Relaxed structures from a DFT study of interstitial H in amorphous In-Ga oxide (In:Ga = 1:2)

They can include metastable forms and reference structures, such as a clean host or a free molecule. Learned potentials proposed many of the starting structures, and made any amorphous part.

A periodic cell (Ga48HIn24O108, charge +1), relaxed in r2SCAN:
181
Lattice="13.1812 0 0 0 13.1812 0 0 0 13.1812" pbc="T T T"
O 5.895 10.742 0.029
Ga 4.043 3.111 0.222
O 8.09 8.619 0.174
In 1.278 8.683 0.203
In 3.724 10.836 0.194
Ga 8.186 0.575 0.251
O 1.578 1.923 0.511
O 2.892 4.5 0.535
O 7.931 5.37 0.646
Ga 9.736 8.721 0.934
O 8.509 12.08 0.92
O 8.715 2.158 1.047
In 11.965 6.485 1.049
O 5.26 7.324 0.964
Ga 4.853 0.515 1.082
In 7.084 3.514 1.073
O 3.279 12.733 1.056
O 1.687 10.547 1.393
Ga 10.487 11.811 1.407
Ga 6.894 11.312 1.497
In 7.263 7.171 1.585
Ga 0.748 12.118 1.638
O 4.516 2.183 1.83
In 10.73 2.165 1.871
O 12.298 11.328 2.005
O 9.398 7.302 2.059
O 2.179 8.037 2.083
O 10.087 10.082 2.155
Ga 1.233 2.031 2.307
O 12.716 2.814 2.336
Ga 2.34 4.86 2.251
O 12.523 8.079 2.258
O 4.196 10.056 2.267
O 5.745 12.553 2.343
O 0.593 5.594 2.38
O 10.439 0.142 2.464
O 11.064 5.12 2.526
O 7.272 9.944 2.582
In 4.303 7.772 2.79
O 1.086 0.282 2.901
Ga 12.086 9.777 2.989
O 6.642 3.495 3.085
Ga 2.375 9.937 3.113
O 2.26 3.262 3.218
Ga 12.609 4.399 3.262
O 3.493 5.818 3.28
Ga 0.863 7.526 3.28
O 6.248 7.342 3.429
Ga 4.676 11.431 3.427
Ga 9.91 6.219 3.479
Ga 8.727 10.148 3.629
In 4.785 2.688 3.777
O 10.244 2.362 3.917
O 0.654 9.53 3.895
O 2.908 11.625 4.027
Ga 9.62 0.385 4.142
O 7.923 1.125 4.226
O 8.307 5.668 4.154
O 3.368 8.86 4.377
In 8.186 3.373 4.461
O 8.813 11.746 4.541
O 8.749 8.58 4.625
O 11.213 9.996 4.588
Ga 1.742 12.942 4.589
Ga 7.465 7.225 4.75
O 10.927 7.001 4.759
O 5.88 11.415 4.806
O 5.111 0.901 4.913
O 1.144 6.702 4.885
Ga 6.761 13.115 4.941
O 12.446 4.365 5.082
O 4.489 3.973 5.323
In 2.924 5.429 5.261
O 0.331 12.202 5.478
O 2.43 1.119 5.636
O 12.688 1.741 5.63
Ga 11.224 2.952 5.563
Ga 10.431 8.618 5.639
O 9.671 3.973 5.813
O 10.364 0.256 5.879
In 12.517 6.341 5.902
In 13.035 10.174 5.873
Ga 3.127 8.695 6.155
Ga 12.166 13.171 6.313
O 7.247 3.242 6.415
O 3.754 6.947 6.437
Ga 4.037 0.784 6.509
O 6.889 7.536 6.503
O 12.114 8.412 6.543
In 9.339 11.717 6.716
In 1.07 2.441 6.805
Ga 5.503 3.6 6.812
O 1.949 4.363 6.758
O 1.65 9.55 6.809
In 5.644 11.043 6.819
O 7.262 12.698 6.754
O 9.421 9.596 6.954
O 11.606 11.361 7.134
Ga 5.371 6.819 7.335
O 4.486 9.368 7.259
Ga 8.925 3.381 7.405
O 5.004 1.986 7.52
O 4.316 12.45 7.514
O 10.91 2.833 7.59
Ga 8.015 8.672 7.665
O 5.231 5.039 7.895
O 13.166 6.408 7.863
O 10.419 7.101 7.948
O 12.293 0.614 8.077
O 7.106 10.254 8.126
O 8.773 1.677 8.223
In 6.786 1.036 8.28
Ga 1.198 5.133 8.265
O 2.025 1.442 8.379
Ga 12.043 7.868 8.421
Ga 10.492 1.038 8.594
O 0.312 3.562 8.649
Ga 1.443 9.851 8.654
O 8.552 4.611 8.751
O 12.814 9.601 8.867
O 8.04 7.528 9.035
Ga 11.565 11.062 9.003
O 1.844 11.615 8.981
O 9.939 12.381 8.969
Ga 11.729 3.515 9.077
O 5.211 7.356 9.114
Ga 4.288 8.95 9.114
Ga 9.548 6.172 9.234
In 0.661 0.11 9.353
H 2.257 6.993 9.431
O 2.537 8.622 9.416
O 2.252 5.985 9.522
Ga 6.704 11.09 9.736
In 3.744 12.194 9.676
O 11.012 4.982 9.83
Ga 2.741 2.158 9.946
O 6.613 2.522 9.854
In 4.463 5.295 9.875
O 4.952 10.467 9.917
O 6.473 12.876 9.851
O 4.138 1 9.987
O 11.114 2.041 10.16
Ga 7.602 3.974 10.219
O 12.048 7.572 10.319
O 10.631 10.128 10.395
O 12.415 12.16 10.373
Ga 7.064 7.029 10.478
O 3.225 3.757 10.646
O 6.417 5.321 10.628
O 1.383 1.27 11.045
O 8.851 6.426 11.056
O 7.875 10.626 11.06
In 9.592 11.865 11.083
In 5.679 1.438 11.326
In 12.215 5.796 11.288
Ga 11.656 8.973 11.413
O 0.348 4.202 11.544
O 6.074 8.217 11.515
O 8.816 3.614 11.638
O 3.82 6.3 11.623
Ga 10.015 2.191 11.652
O 3.055 12.012 11.698
O 9.015 0.624 11.755
In 2.073 5.288 11.905
O 13.165 9.83 12.138
Ga 12.673 11.612 12.118
Ga 6.999 9.607 12.307
In 0.064 2.327 12.356
Ga 9.168 5.308 12.47
Ga 4.543 7.67 12.519
Ga 2.374 0.328 12.631
O 3.91 1.47 12.576
O 3.23 8.949 12.64
O 5.739 3.375 12.723
O 0.521 6.738 12.769
O 10.913 11.729 12.773
O 10.956 5.291 12.87
O 11.302 2.138 12.993
O 11.053 8.199 12.994
O 6.377 0.581 13.127
O 0.539 12.769 13.089

A periodic cell (Ga48HIn24O108, charge +1), relaxed in HSE06:
181
Lattice="13.1812 0 0 0 13.1812 0 0 0 13.1812" pbc="T T T"
O 5.896 10.736 0.014
Ga 8.16 0.571 0.229
O 8.091 8.636 0.176
In 1.303 8.695 0.185
In 3.732 10.849 0.194
Ga 4.043 3.118 0.332
O 1.536 1.912 0.538
O 2.877 4.5 0.555
O 7.955 5.406 0.623
Ga 9.734 8.727 0.946
O 8.492 12.092 0.913
O 8.723 2.15 1.017
In 7.157 3.552 1.042
In 12.006 6.505 1.036
O 5.251 7.334 0.957
Ga 4.833 0.524 1.118
O 3.276 12.731 1.056
O 1.685 10.553 1.398
Ga 10.478 11.815 1.406
Ga 6.883 11.314 1.481
In 7.251 7.196 1.566
Ga 0.745 12.12 1.647
In 10.711 2.143 1.856
O 4.45 2.163 1.934
O 12.288 11.341 2.01
O 9.353 7.338 2.081
O 2.168 8.049 2.071
O 10.067 10.101 2.157
Ga 1.165 2.037 2.325
O 12.645 2.818 2.303
Ga 2.29 4.882 2.253
O 0.556 5.639 2.338
O 12.493 8.094 2.281
O 4.196 10.058 2.264
O 5.736 12.542 2.345
O 10.419 0.143 2.463
O 11.076 5.174 2.513
O 7.255 9.957 2.575
In 4.295 7.764 2.786
O 1.079 0.281 2.92
Ga 12.087 9.795 2.997
O 6.749 3.479 3.051
Ga 2.378 9.943 3.104
O 2.024 3.353 3.249
Ga 12.616 4.407 3.232
O 3.472 5.82 3.267
Ga 0.853 7.551 3.27
O 6.246 7.328 3.408
Ga 4.689 11.411 3.44
Ga 9.92 6.252 3.469
Ga 8.701 10.153 3.625
In 5.026 2.596 3.829
O 10.247 2.37 3.918
O 0.653 9.544 3.895
O 2.917 11.625 4.023
Ga 9.626 0.411 4.145
O 8.331 5.676 4.159
O 7.929 1.13 4.269
O 3.361 8.856 4.359
In 8.255 3.409 4.465
O 8.758 11.762 4.539
O 8.736 8.595 4.624
O 11.21 10.012 4.593
Ga 1.756 12.935 4.602
Ga 7.465 7.226 4.73
O 10.905 7.013 4.782
O 5.884 11.366 4.825
O 5.191 0.826 4.936
O 1.143 6.693 4.852
O 12.437 4.385 5.05
Ga 6.858 13.017 4.965
In 2.936 5.381 5.229
O 4.502 3.901 5.295
O 0.345 12.203 5.503
Ga 11.255 2.968 5.566
Ga 10.424 8.634 5.64
O 2.47 1.087 5.665
O 12.709 1.753 5.663
O 9.709 3.979 5.833
O 10.39 0.218 5.852
In 12.526 6.362 5.867
In 13.031 10.179 5.876
Ga 3.108 8.673 6.133
Ga 12.18 13.176 6.327
O 7.266 3.322 6.374
O 3.753 6.925 6.385
Ga 4.096 0.757 6.504
O 6.876 7.522 6.48
O 12.109 8.422 6.537
O 1.956 4.358 6.739
In 9.367 11.705 6.709
In 1.113 2.436 6.803
Ga 5.52 3.595 6.806
O 1.646 9.55 6.798
In 5.636 11.008 6.828
O 7.303 12.633 6.788
O 9.392 9.596 6.943
O 11.594 11.355 7.145
O 4.463 9.345 7.239
Ga 5.356 6.812 7.31
Ga 8.924 3.369 7.395
O 5.08 1.959 7.507
O 4.349 12.438 7.53
O 10.906 2.802 7.592
Ga 8.002 8.645 7.654
O 13.152 6.408 7.826
O 5.202 5.032 7.873
O 10.412 7.143 7.986
O 12.292 0.585 8.096
O 7.058 10.189 8.138
O 8.763 1.653 8.176
Ga 1.188 5.142 8.234
In 6.805 0.983 8.322
O 2.005 1.461 8.408
Ga 12.053 7.873 8.416
Ga 10.49 1.034 8.6
O 0.3 3.58 8.622
Ga 1.449 9.871 8.643
O 8.574 4.577 8.765
O 12.822 9.611 8.854
O 8.005 7.474 8.999
Ga 11.575 11.069 9.016
O 1.876 11.626 8.996
O 9.947 12.385 8.995
Ga 11.722 3.513 9.063
O 5.18 7.343 9.088
Ga 4.268 8.941 9.092
Ga 9.547 6.161 9.224
In 0.675 0.104 9.361
H 2.237 6.998 9.405
O 2.521 8.627 9.401
O 2.24 5.995 9.486
Ga 6.686 11.051 9.731
In 3.78 12.208 9.696
O 11.033 4.992 9.819
In 4.438 5.321 9.85
O 6.403 12.825 9.84
O 6.673 2.463 9.917
O 4.931 10.443 9.913
O 4.119 1.025 10.024
Ga 2.715 2.171 9.97
O 11.083 2.053 10.148
Ga 7.607 3.963 10.226
O 12.084 7.579 10.322
O 10.651 10.135 10.413
O 12.445 12.149 10.377
Ga 7.057 7.003 10.464
O 3.211 3.785 10.614
O 6.397 5.298 10.597
O 8.84 6.418 11.035
O 1.366 1.281 11.063
O 7.874 10.622 11.05
In 9.591 11.854 11.086
In 12.238 5.801 11.271
In 5.626 1.49 11.37
Ga 11.667 8.967 11.421
O 6.087 8.195 11.511
O 0.36 4.215 11.564
O 3.806 6.313 11.61
Ga 10.007 2.184 11.652
O 8.825 3.626 11.65
O 3.086 12.043 11.71
O 9.012 0.614 11.751
In 2.089 5.278 11.915
Ga 12.67 11.611 12.125
O 13.161 9.831 12.16
Ga 7.001 9.599 12.295
In 0.062 2.347 12.372
Ga 9.199 5.329 12.453
Ga 4.541 7.676 12.509
Ga 2.366 0.336 12.648
O 3.885 1.513 12.631
O 3.244 8.968 12.639
O 5.72 3.387 12.808
O 0.544 6.757 12.757
O 10.909 11.743 12.774
O 10.979 5.334 12.852
O 11.301 2.138 12.978
O 11.047 8.208 13.003
O 6.347 0.609 13.144
O 0.549 12.751 13.096

A periodic cell (Ga48HIn24O108, charge +1), relaxed in r2SCAN:
181
Lattice="13.1812 0 0 0 13.1812 0 0 0 13.1812" pbc="T T T"
O 5.91 10.803 0.009
O 8.044 8.61 0.212
In 1.264 8.696 0.221
In 3.732 10.844 0.225
Ga 8.265 0.614 0.289
O 1.682 1.939 0.474
O 2.798 4.524 0.455
O 7.834 5.268 0.658
Ga 9.7 8.727 0.938
O 8.518 12.101 0.928
Ga 4.875 0.621 1.038
In 11.889 6.517 1.036
O 5.264 7.322 0.977
O 8.71 2.21 1.104
O 3.316 12.783 1.061
In 6.949 3.411 1.209
O 1.699 10.566 1.405
Ga 10.495 11.808 1.419
Ga 6.895 11.349 1.501
O 4.743 2.38 1.641
In 7.264 7.096 1.588
Ga 0.737 12.118 1.651
In 10.754 2.198 1.886
O 9.436 7.241 2.009
O 12.297 11.322 2.022
O 2.202 8.052 2.092
Ga 2.4 4.854 2.202
O 12.555 8.074 2.24
O 10.08 10.076 2.157
Ga 1.292 2.022 2.27
O 12.784 2.821 2.313
O 4.209 10.089 2.272
O 5.744 12.62 2.307
O 0.653 5.582 2.413
O 10.446 0.16 2.454
O 11.089 5.098 2.516
O 7.256 9.995 2.603
In 4.322 7.779 2.803
O 1.095 0.293 2.893
Ga 12.116 9.762 2.996
O 2.411 3.205 3.147
Ga 2.388 9.939 3.127
O 6.594 3.539 3.211
Ga 12.642 4.404 3.253
O 3.516 5.809 3.276
Ga 0.888 7.492 3.265
O 6.271 7.347 3.431
Ga 4.669 11.497 3.399
Ga 9.934 6.199 3.482
Ga 8.73 10.15 3.628
In 4.662 2.734 3.699
O 10.264 2.36 3.929
O 0.673 9.523 3.9
O 2.905 11.645 4.025
Ga 9.631 0.372 4.145
O 8.322 5.664 4.138
O 7.933 1.122 4.198
O 3.398 8.874 4.386
In 8.181 3.351 4.491
O 8.87 11.733 4.547
O 8.78 8.56 4.588
O 11.244 9.973 4.59
Ga 1.726 12.946 4.595
Ga 7.488 7.217 4.75
O 10.966 6.976 4.753
O 5.872 11.473 4.781
Ga 6.713 0.001 4.922
O 5.059 0.95 4.871
O 1.174 6.726 4.898
O 12.452 4.361 5.07
O 4.456 3.967 5.325
In 2.928 5.445 5.273
O 0.309 12.187 5.447
O 12.69 1.74 5.633
Ga 11.228 2.957 5.564
Ga 10.456 8.595 5.622
O 2.393 1.111 5.669
O 9.66 3.983 5.812
O 10.358 0.263 5.896
In 12.566 6.325 5.921
In 13.052 10.154 5.884
Ga 3.157 8.694 6.165
Ga 12.167 13.167 6.307
O 3.795 6.949 6.436
Ga 4.02 0.778 6.499
O 7.238 3.166 6.455
O 6.931 7.51 6.512
O 12.124 8.384 6.557
O 1.897 4.394 6.737
In 9.35 11.7 6.712
O 7.25 12.737 6.718
In 1.058 2.461 6.829
Ga 5.484 3.592 6.792
O 1.663 9.516 6.828
In 5.666 11.047 6.793
O 9.447 9.577 6.926
O 11.624 11.357 7.136
Ga 5.403 6.809 7.345
O 4.536 9.354 7.259
Ga 8.933 3.391 7.414
O 4.974 1.983 7.517
O 4.302 12.424 7.478
O 10.885 2.836 7.577
Ga 8.065 8.648 7.671
O 5.257 5.024 7.906
O 13.137 6.372 7.909
O 10.366 7.133 7.988
O 12.286 0.625 8.066
O 7.177 10.277 8.073
In 6.8 1.078 8.207
O 8.776 1.712 8.286
Ga 1.206 5.114 8.319
O 2.05 1.529 8.444
Ga 12.028 7.849 8.437
Ga 10.489 1.034 8.591
O 0.252 3.543 8.604
O 8.491 4.633 8.733
Ga 1.431 9.864 8.664
O 12.807 9.584 8.882
O 1.743 11.68 8.885
Ga 11.587 11.07 9.007
O 9.945 12.379 8.959
Ga 11.698 3.526 9.067
O 5.219 7.344 9.131
O 7.999 7.539 9.073
Ga 4.317 8.96 9.125
Ga 9.498 6.184 9.265
In 0.638 0.191 9.366
O 2.283 5.638 9.64
O 2.606 8.896 9.591
In 3.635 12.064 9.635
Ga 6.779 11.082 9.695
O 10.94 4.966 9.837
In 4.35 5.303 9.845
O 6.685 12.885 9.811
O 4.157 0.841 9.945
O 6.548 2.493 9.869
O 5.031 10.505 9.877
Ga 2.838 2.1 10.032
O 11.13 2.037 10.152
Ga 7.575 3.932 10.179
O 11.989 7.561 10.336
O 10.642 10.146 10.398
O 12.416 12.188 10.381
Ga 6.975 6.998 10.475
O 6.335 5.251 10.674
O 3.395 3.57 11.003
O 1.42 1.253 11.085
O 8.75 6.372 11.08
O 7.894 10.61 11.068
In 9.602 11.872 11.085
In 5.779 1.12 11.198
In 12.146 5.779 11.294
Ga 11.659 8.985 11.418
O 0.301 4.208 11.546
O 6.046 8.225 11.527
Ga 10.04 2.202 11.64
O 8.784 3.575 11.607
O 3.87 6.253 11.683
O 3.032 11.962 11.704
O 9.058 0.63 11.779
In 1.998 5.409 11.82
Ga 12.675 11.632 12.123
H 5.868 4.444 12.154
O 13.159 9.848 12.152
Ga 6.986 9.609 12.313
In 0.096 2.346 12.381
O 4.035 1.387 12.523
Ga 9.088 5.246 12.491
Ga 4.522 7.676 12.54
Ga 2.398 0.296 12.63
O 5.688 3.66 12.722
O 3.224 8.952 12.686
O 0.461 6.769 12.77
O 10.919 11.737 12.785
O 10.881 5.295 12.876
O 11.317 2.161 13.002
Ga 3.872 3.165 13.002
O 11.022 8.227 12.994
O 6.469 0.766 13.139
O 0.538 12.791 13.11

A periodic cell (Ga48HIn24O108, charge +1), relaxed in HSE06:
181
Lattice="13.1812 0 0 0 13.1812 0 0 0 13.1812" pbc="T T T"
O 5.913 10.787 0.009
O 8.046 8.618 0.213
In 1.296 8.709 0.205
In 3.744 10.86 0.23
Ga 8.246 0.611 0.273
O 2.8 4.512 0.447
O 1.636 1.915 0.489
O 7.846 5.282 0.654
Ga 9.698 8.719 0.949
O 8.511 12.109 0.927
Ga 4.88 0.634 1.037
In 11.931 6.529 1.019
O 5.256 7.326 0.974
O 8.7 2.199 1.095
O 3.328 12.793 1.056
In 6.973 3.436 1.22
O 1.706 10.568 1.41
Ga 10.49 11.799 1.418
Ga 6.893 11.354 1.494
O 4.789 2.385 1.649
In 7.253 7.107 1.573
Ga 0.731 12.108 1.658
In 10.752 2.165 1.884
O 9.387 7.265 2.035
O 12.293 11.312 2.024
O 2.199 8.054 2.079
Ga 2.402 4.833 2.198
O 10.069 10.079 2.155
Ga 1.272 2.01 2.284
O 12.766 2.815 2.329
O 12.54 8.056 2.276
O 4.207 10.094 2.273
O 5.739 12.617 2.296
O 0.664 5.566 2.402
O 10.442 0.149 2.453
O 11.106 5.158 2.503
O 7.248 10.016 2.61
In 4.318 7.767 2.8
O 1.093 0.28 2.907
Ga 12.128 9.757 3.003
O 2.42 3.185 3.127
Ga 2.394 9.941 3.124
O 6.62 3.543 3.212
Ga 12.629 4.414 3.24
O 3.499 5.806 3.275
Ga 0.898 7.488 3.255
O 6.269 7.338 3.415
Ga 4.673 11.499 3.395
Ga 9.932 6.222 3.481
Ga 8.723 10.148 3.624
In 4.693 2.737 3.695
O 10.27 2.358 3.917
O 0.679 9.528 3.899
O 2.911 11.644 4.025
Ga 9.632 0.369 4.146
O 7.942 1.122 4.222
O 8.336 5.667 4.156
O 3.391 8.859 4.372
In 8.187 3.358 4.5
O 8.884 11.726 4.546
O 8.77 8.568 4.594
O 11.251 9.962 4.591
Ga 1.728 12.934 4.61
Ga 7.486 7.216 4.737
O 10.937 6.971 4.789
O 5.862 11.49 4.789
Ga 6.719 0.005 4.939
O 5.072 0.963 4.87
O 1.165 6.713 4.881
O 12.434 4.375 5.053
O 4.449 3.954 5.32
In 2.929 5.444 5.271
O 0.309 12.184 5.469
Ga 11.236 2.956 5.559
Ga 10.448 8.6 5.63
O 2.398 1.088 5.696
O 12.701 1.751 5.667
O 9.664 3.954 5.814
O 10.375 0.247 5.881
In 12.565 6.338 5.905
In 13.042 10.153 5.883
Ga 3.147 8.699 6.151
Ga 12.174 13.173 6.321
O 7.238 3.21 6.443
O 3.787 6.953 6.421
Ga 4.04 0.773 6.493
O 6.913 7.507 6.497
O 12.118 8.391 6.558
O 1.897 4.395 6.731
In 9.376 11.689 6.685
O 7.26 12.72 6.723
In 1.075 2.466 6.841
Ga 5.482 3.592 6.789
O 1.658 9.527 6.816
In 5.662 11.047 6.79
O 9.418 9.576 6.921
O 11.607 11.353 7.144
O 4.52 9.365 7.239
Ga 5.39 6.803 7.335
Ga 8.927 3.375 7.41
O 5.01 1.97 7.507
O 4.319 12.428 7.482
O 10.875 2.817 7.58
Ga 8.039 8.64 7.664
O 5.227 5.024 7.9
O 13.144 6.384 7.883
O 10.371 7.156 8.023
O 12.279 0.604 8.085
O 7.139 10.251 8.078
In 6.806 1.052 8.219
O 8.769 1.688 8.253
Ga 1.198 5.122 8.308
Ga 12.038 7.851 8.44
O 2.022 1.553 8.474
Ga 10.483 1.026 8.602
O 0.233 3.563 8.585
O 8.504 4.607 8.744
Ga 1.428 9.878 8.651
O 12.807 9.591 8.872
O 1.755 11.689 8.899
O 7.976 7.506 9.046
Ga 11.587 11.073 9.018
O 9.952 12.377 8.989
Ga 11.685 3.521 9.056
O 5.198 7.346 9.114
Ga 4.305 8.965 9.1
Ga 9.493 6.173 9.257
In 0.64 0.19 9.374
O 2.272 5.616 9.644
O 2.598 8.899 9.563
In 3.637 12.066 9.647
Ga 6.765 11.069 9.693
O 10.952 4.973 9.826
In 4.338 5.325 9.839
O 6.649 12.868 9.807
O 6.581 2.46 9.893
O 5.016 10.501 9.867
O 4.136 0.843 9.954
O 11.11 2.045 10.15
Ga 2.823 2.102 10.057
Ga 7.575 3.923 10.187
O 12.034 7.563 10.347
O 10.66 10.147 10.421
O 12.44 12.175 10.384
Ga 6.977 6.983 10.469
O 6.326 5.243 10.66
O 3.41 3.579 10.998
O 1.403 1.261 11.098
O 8.744 6.365 11.068
O 7.889 10.615 11.062
In 9.606 11.861 11.093
In 5.758 1.103 11.19
In 12.146 5.777 11.281
Ga 11.67 8.975 11.431
O 6.06 8.211 11.525
Ga 10.039 2.198 11.647
O 8.797 3.583 11.609
O 0.303 4.226 11.57
O 3.857 6.27 11.675
O 3.057 11.983 11.716
O 9.072 0.621 11.785
In 1.998 5.418 11.824
H 5.895 4.453 12.15
Ga 12.675 11.624 12.127
O 13.159 9.842 12.173
Ga 6.992 9.604 12.307
In 0.096 2.367 12.39
O 4.024 1.415 12.532
Ga 9.099 5.254 12.486
Ga 4.527 7.683 12.534
Ga 2.392 0.303 12.646
O 5.71 3.693 12.743
O 3.243 8.972 12.685
O 0.482 6.786 12.774
O 10.92 11.741 12.787
O 10.889 5.332 12.866
O 11.32 2.175 13.004
Ga 3.905 3.196 12.973
O 11.025 8.228 13.01
O 6.452 0.731 13.109
O 0.548 12.762 13.115

A periodic cell (Ga48HIn24O108, charge +1), relaxed in r2SCAN:
181
Lattice="13.1812 0 0 0 13.1812 0 0 0 13.1812" pbc="T T T"
Ga 8.034 0.352 0.061
O 5.876 10.662 0.07
Ga 4.071 3.124 0.216
O 8.125 8.65 0.213
In 1.296 8.687 0.241
In 3.721 10.83 0.237
O 2.881 4.478 0.537
O 7.818 5.525 0.479
O 1.494 1.917 0.598
O 8.648 1.904 0.721
O 8.477 11.975 0.918
In 7.35 3.554 0.976
In 12.06 6.562 1.015
O 5.243 7.404 1.029
Ga 9.743 8.756 1.027
Ga 4.776 0.512 1.108
O 3.212 12.699 1.115
O 1.647 10.541 1.46
Ga 6.846 11.239 1.541
Ga 10.455 11.853 1.511
In 7.242 7.222 1.583
Ga 0.75 12.129 1.715
In 10.542 2.154 1.762
O 4.323 2.149 1.916
O 2.216 8.067 2.144
O 12.268 11.412 2.127
O 9.316 3.811 2.213
H 10.019 4.52 2.222
Ga 2.323 4.918 2.212
O 9.341 7.343 2.153
Ga 1.021 2.043 2.348
O 12.468 2.797 2.336
O 0.62 5.743 2.289
O 12.543 8.186 2.274
O 4.196 10.075 2.317
O 10.074 10.114 2.264
O 5.731 12.535 2.364
O 10.371 0.22 2.572
O 11.253 5.373 2.608
O 7.244 9.869 2.63
In 4.341 7.752 2.882
O 1.059 0.31 2.989
O 6.674 3.535 2.954
Ga 12.111 9.838 3.089
Ga 2.394 9.925 3.15
Ga 12.803 4.413 3.231
O 1.644 3.517 3.282
O 3.529 5.762 3.278
Ga 0.858 7.55 3.292
O 6.317 7.181 3.487
Ga 4.661 11.45 3.484
Ga 10.043 6.404 3.564
Ga 8.684 10.125 3.689
In 5.08 2.534 3.766
O 0.682 9.55 3.978
O 2.902 11.636 4.081
O 7.904 1.136 4.217
In 8.312 3.464 4.202
Ga 9.62 0.45 4.276
O 10.181 2.425 4.401
O 3.413 8.87 4.433
O 8.605 5.652 4.458
O 8.679 11.758 4.575
O 8.807 8.573 4.704
O 11.259 10.081 4.706
Ga 1.774 12.972 4.655
O 11.085 7.138 4.821
Ga 7.546 7.179 4.805
O 5.884 11.305 4.841
O 5.202 0.743 4.867
O 1.206 6.691 4.874
Ga 6.894 12.946 4.91
O 12.424 4.433 5.047
In 2.985 5.355 5.249
O 4.569 3.856 5.265
Ga 11.47 2.938 5.587
O 0.405 12.235 5.606
O 2.547 1.132 5.687
O 12.802 1.686 5.73
Ga 10.515 8.676 5.746
O 10.406 0.088 5.923
In 12.632 6.38 5.956
In 13.125 10.197 5.955
O 7.502 3.52 6.215
Ga 3.142 8.637 6.202
O 3.805 6.892 6.413
Ga 12.186 13.131 6.439
Ga 4.197 0.765 6.473
O 6.906 7.553 6.511
Ga 5.674 3.646 6.72
O 12.189 8.455 6.658
In 1.22 2.445 6.825
O 1.984 4.375 6.769
In 9.291 11.678 6.793
O 7.286 12.646 6.78
O 1.701 9.517 6.905
In 5.616 10.986 6.855
O 9.472 9.607 7.04
O 10.649 3.467 7.194
O 4.506 9.293 7.313
O 11.757 11.375 7.291
O 5.266 1.986 7.392
Ga 5.401 6.819 7.355
Ga 8.813 3.354 7.495
O 4.374 12.471 7.555
Ga 8.031 8.661 7.675
O 5.335 5.014 7.863
O 0.013 6.391 7.93
O 10.417 7.123 7.963
O 8.823 1.596 8.079
O 7.13 10.242 8.13
O 12.123 0.768 8.152
Ga 1.19 5.066 8.331
In 6.819 0.916 8.356
O 0.094 3.542 8.426
O 1.978 1.528 8.52
Ga 12.071 7.832 8.494
Ga 1.465 9.882 8.744
Ga 10.356 0.818 8.794
O 8.492 4.59 8.804
Ga 11.533 3.542 8.888
O 7.984 7.48 9.005
O 12.858 9.539 9.026
O 1.761 11.708 8.97
O 9.841 12.229 9.005
O 5.198 7.322 9.141
Ga 11.621 10.969 9.101
Ga 9.52 6.194 9.24
Ga 4.274 8.922 9.188
In 0.572 0.188 9.391
O 2.272 5.595 9.635
O 2.571 8.832 9.657
In 3.684 12.152 9.72
O 10.956 4.975 9.812
Ga 6.717 11.053 9.754
O 6.737 2.425 9.905
In 4.369 5.272 9.851
O 4.97 10.477 9.915
O 6.532 12.83 9.924
O 4.16 0.959 9.97
O 10.834 2.145 10.035
Ga 2.768 2.131 10.104
Ga 7.546 3.981 10.301
Ga 6.979 6.999 10.448
O 11.959 7.505 10.376
O 12.343 12.199 10.434
O 10.658 10.067 10.471
O 6.332 5.291 10.63
O 3.45 3.596 10.929
O 8.807 6.453 11.02
O 1.354 1.246 11.123
O 7.874 10.539 11.07
In 9.592 11.732 11.163
In 12.218 5.705 11.269
In 5.63 1.446 11.357
O 0.358 4.152 11.545
O 6.059 8.186 11.545
Ga 11.695 8.915 11.482
O 8.962 0.508 11.601
Ga 9.869 2.156 11.683
O 8.775 3.666 11.708
O 3.86 6.279 11.675
O 3.02 12.001 11.742
In 2.095 5.277 11.832
O 13.156 9.839 12.194
Ga 12.643 11.613 12.185
Ga 6.991 9.56 12.331
In 0.03 2.329 12.416
Ga 9.186 5.411 12.454
O 3.858 1.44 12.644
Ga 4.523 7.665 12.562
Ga 2.322 0.301 12.698
O 0.529 6.765 12.732
O 3.228 8.956 12.691
O 5.816 3.225 12.807
O 11.25 2.06 12.905
O 10.958 5.322 12.897
O 10.896 11.726 12.872
O 6.227 0.358 13.058
O 11.039 8.211 13.073
O 0.51 12.758 13.159
